Relaxed structures from a DFT study of the reaction CuCl* → Cu* + Cl* on Al-terminated θ-CuAl2(001) precovered with 21.9 Cu per nm²

They can include metastable forms and reference structures, such as a clean host or a free molecule. Learned potentials proposed many of the starting structures, and made any amorphous part.

A slab (Al64Cu56), relaxed in rev-vdW-DF2 with the first 48 atoms held:
120
Lattice="12.0884 0 0 0 12.0884 0 0 0 25" pbc="T T F"
Al 3.979 0.957 6
Al 10.023 0.957 6
Al 0.957 2.065 6
Al 7.001 2.065 6
Al 5.088 3.979 6
Al 11.132 3.979 6
Al 2.065 5.088 6
Al 8.11 5.088 6
Al 3.979 7.001 6
Al 10.023 7.001 6
Al 0.957 8.11 6
Al 7.001 8.11 6
Al 5.088 10.023 6
Al 11.132 10.023 6
Al 2.065 11.132 6
Al 8.11 11.132 6
Cu 0 0 7.218
Cu 6.044 0 7.218
Cu 3.022 3.022 7.218
Cu 9.066 3.022 7.218
Cu 0 6.044 7.218
Cu 6.044 6.044 7.218
Cu 3.022 9.066 7.218
Cu 9.066 9.066 7.218
Al 2.065 0.957 8.435
Al 8.11 0.957 8.435
Al 5.088 2.065 8.435
Al 11.132 2.065 8.435
Al 0.957 3.979 8.435
Al 7.001 3.979 8.435
Al 3.979 5.088 8.435
Al 10.023 5.088 8.435
Al 2.065 7.001 8.435
Al 8.11 7.001 8.435
Al 5.088 8.11 8.435
Al 11.132 8.11 8.435
Al 0.957 10.023 8.435
Al 7.001 10.023 8.435
Al 3.979 11.132 8.435
Al 10.023 11.132 8.435
Cu 0 0 9.653
Cu 6.044 0 9.653
Cu 3.022 3.022 9.653
Cu 9.066 3.022 9.653
Cu 0 6.044 9.653
Cu 6.044 6.044 9.653
Cu 3.022 9.066 9.653
Cu 9.066 9.066 9.653
Al 5.108 10.029 10.633
Al 2.041 5.069 10.728
Al 8.16 5.122 10.7
Al 10.024 0.917 10.834
Al 3.959 7.016 10.794
Al 1.009 8.126 10.785
Al 11.105 10.055 10.817
Al 8.13 11.087 10.836
Al 2.093 11.169 10.837
Al 4.012 0.942 10.861
Al 7.031 2.021 10.857
Al 0.974 2.069 10.872
Al 5.103 3.984 10.861
Al 11.176 3.994 10.877
Al 10.095 7.068 10.945
Al 7.056 8.051 10.876
Cu 3.055 3.035 12.049
Cu 12.071 0.018 12.09
Cu 9.175 2.946 12.053
Cu 0.088 6.053 12.128
Cu 3.15 9.17 12.12
Cu 5.883 6.047 12.159
Cu 9.11 9.069 12.191
Cu 6.128 11.984 12.171
Cu 8.248 6.588 12.723
Cu 11.599 8.464 12.735
Cu 3.324 5.512 12.805
Cu 5.872 9.357 12.78
Al 7.185 3.991 12.994
Al 5.109 2.01 13.177
Al 2.196 1.049 13.265
Al 11.129 2.071 13.3
Al 10.08 4.949 13.327
Al 1.1 4.095 13.356
Al 1.296 10.294 13.354
Al 8.01 1.291 13.485
Al 4.384 7.663 13.645
Al 4.136 11.11 13.572
Al 1.686 7.425 13.665
Al 7.761 10.605 13.674
Al 10.476 10.664 13.673
Al 9.819 7.614 14.302
Cu 3.288 3.386 14.431
Al 5.178 5.045 14.402
Cu 0.136 0.151 14.519
Al 7.006 7.948 14.53
Cu 11.877 6.151 14.636
Cu 9.012 3.177 14.774
Cu 6.232 0.266 14.852
Cu 7.626 5.316 15.017
Cu 6.359 2.883 15.082
Cu -0.001 9.183 15.129
Cu 11.52 3.713 15.162
Cu 2.702 9.181 15.214
Cu 2.319 11.66 15.297
Cu 4.059 1.322 15.407
Cu 1.365 2.14 15.376
Cu 8.751 11.978 15.417
Cu 3.432 6.604 15.614
Cu 10.599 1.488 15.703
Cu 1.673 4.821 15.72
Cu 9.241 9.503 15.79
Cu 9.875 5.395 15.883
Cu 4.987 8.575 15.94
Cu 6.883 10.128 15.949
Cu 4.546 10.945 15.997
Cu 1.203 7.324 16.218
Cu 10.96 11.133 16.217
Cu 5.863 6.375 16.342
Cu 8.301 7.271 16.443
Cu 4.093 4.391 16.453
Cu 10.805 7.626 16.522
